Relaxed surfaces of DyCo2Ga (Pmma)

Miller indices refer to the conventional cell with roughly a = 4.9 Å, b = 4.0 Å, c = 6.7 Å. A slab's termination, or an adsorbate's site, needn't be the most stable one. Unless it was free, the lattice is the bulk crystal's, which may come from another functional.

A (001) slab (8 Co, 4 Dy and 4 Ga atoms), relaxed in RPBE:
16
Lattice="4.0034 0 0 0 4.9654 0 0 0 26.6396" pbc="T T F"
Ga 2.002 1.241 7.733
Dy 0 3.724 7.916
Co 0 1.241 9.33
Co 2.002 2.528 9.893
Co 2.002 4.92 9.893
Co 0 3.724 10.685
Dy 0 1.241 12.002
Ga 2.002 3.724 12.21
Ga 2.002 1.241 14.429
Dy 0 3.724 14.637
Co 0 1.241 15.954
Co 2.002 0.046 16.746
Co 2.002 2.437 16.746
Co 0 3.724 17.309
Dy 0 1.241 18.724
Ga 2.002 3.724 18.906

A (001) slab with H added as an adsorbate (16 Co, 8 Dy, 8 Ga and 1 H atoms, net moment 0.8 μB), relaxed in RPBE with the first 20 atoms held:
33
Lattice="4.0034 4.9654 0 -4.0034 4.9654 0 0 0 26.6396" pbc="T T F"
Ga -2.002 6.207 6.483
Ga 2.002 6.207 6.483
Dy 0 3.724 6.666
Dy 0 8.689 6.666
Co 0 1.241 8.08
Co 0 6.207 8.08
Co -2.002 2.528 8.643
Co 2.002 2.528 8.643
Co -2.002 4.92 8.643
Co 2.002 4.92 8.643
Co 0 3.724 9.435
Co 0 8.689 9.435
Dy 0 1.241 10.752
Dy 0 6.207 10.752
Ga -2.002 3.724 10.96
Ga 2.002 3.724 10.96
Ga -2.002 6.207 13.179
Ga 2.002 6.207 13.179
Dy 0 3.724 13.387
Dy 0 8.689 13.387
Co -0.003 1.236 14.735
Co 0.003 6.201 14.735
Co 2.002 4.947 15.449
Co -2.002 7.437 15.439
Co -2.002 4.996 15.473
Co 2.002 7.408 15.487
Co 0.005 3.688 16.097
Co -0.005 8.653 16.097
Dy -0.093 1.197 17.529
Dy 0.093 6.162 17.529
Ga -2.002 3.77 17.645
Ga 2.002 3.598 17.717
H 2.002 5.321 18.563

A (001) slab with H added as an adsorbate (16 Co, 8 Dy, 8 Ga and 1 H atoms, net moment 0.6 μB), relaxed in RPBE with the first 20 atoms held:
33
Lattice="4.0034 4.9654 0 -4.0034 4.9654 0 0 0 26.6396" pbc="T T F"
Ga -2.002 6.207 6.483
Ga 2.002 6.207 6.483
Dy 0 3.724 6.666
Dy 0 8.689 6.666
Co 0 1.241 8.08
Co 0 6.207 8.08
Co -2.002 2.528 8.643
Co 2.002 2.528 8.643
Co -2.002 4.92 8.643
Co 2.002 4.92 8.643
Co 0 3.724 9.435
Co 0 8.689 9.435
Dy 0 1.241 10.752
Dy 0 6.207 10.752
Ga -2.002 3.724 10.96
Ga 2.002 3.724 10.96
Ga -2.002 6.207 13.179
Ga 2.002 6.207 13.179
Dy 0 3.724 13.387
Dy 0 8.689 13.387
Co -0.007 1.241 14.741
Co 0.007 6.207 14.741
Co -2.002 5.001 15.435
Co -2.002 7.412 15.435
Co 2.002 4.975 15.486
Co 2.002 7.438 15.486
Co 0 3.724 16.093
Co 0 8.689 16.093
Dy -0.145 1.241 17.568
Ga 2.002 3.559 17.637
Ga -2.002 3.889 17.637
Dy 0.145 6.207 17.568
H 2.002 6.207 18.738

A (001) slab with N added as an adsorbate (16 Co, 8 Dy, 8 Ga and 1 N atoms, net moment 2.2 μB), relaxed in RPBE with the first 20 atoms held:
33
Lattice="4.0034 4.9654 0 -4.0034 4.9654 0 0 0 26.6396" pbc="T T F"
Ga -2.002 6.207 6.483
Ga 2.002 6.207 6.483
Dy 0 3.724 6.666
Dy 0 8.689 6.666
Co 0 1.241 8.08
Co 0 6.207 8.08
Co -2.002 2.528 8.643
Co 2.002 2.528 8.643
Co -2.002 4.92 8.643
Co 2.002 4.92 8.643
Co 0 3.724 9.435
Co 0 8.689 9.435
Dy 0 1.241 10.752
Dy 0 6.207 10.752
Ga -2.002 3.724 10.96
Ga 2.002 3.724 10.96
Ga -2.002 6.207 13.179
Ga 2.002 6.207 13.179
Dy 0 3.724 13.387
Dy 0 8.689 13.387
Co 0.003 1.249 14.805
Co -0.003 6.215 14.805
Co 2.002 2.526 15.433
Co 2.002 7.428 15.435
Co -2.002 5.022 15.485
Co 2.002 4.998 15.504
Co -0.012 3.769 16.046
Co 0.012 8.734 16.046
Ga -2.002 3.614 17.612
Dy 0.147 1.319 17.725
Dy -0.147 6.285 17.725
Ga 2.002 3.81 17.794
N -2.002 7.012 18.578
